Relaxed crystal structures

Ra3CrS5 (P63/mcm), relaxed in r2SCAN:
{"group": "P6_3/mcm", "cell": {"a": 9.52, "c": 6.167}, "sites": [["Ra", "6g", 0.379, 0, 0.25], ["Cr", "2b", 0, 0, 0], ["S", "4d", "1/3", "2/3", 0], ["S", "6g", 0.7965, 0, 0.25]]}

Pb3CrS5 (P63/mcm), relaxed in r2SCAN:
{"group": "P6_3/mcm", "cell": {"a": 8.757, "c": 5.946}, "sites": [["Pb", "6g", 0.3814, 0, 0.25], ["Cr", "2b", 0, 0, 0], ["S", "4d", "1/3", "2/3", 0], ["S", "6g", 0.781, 0, 0.25]]}
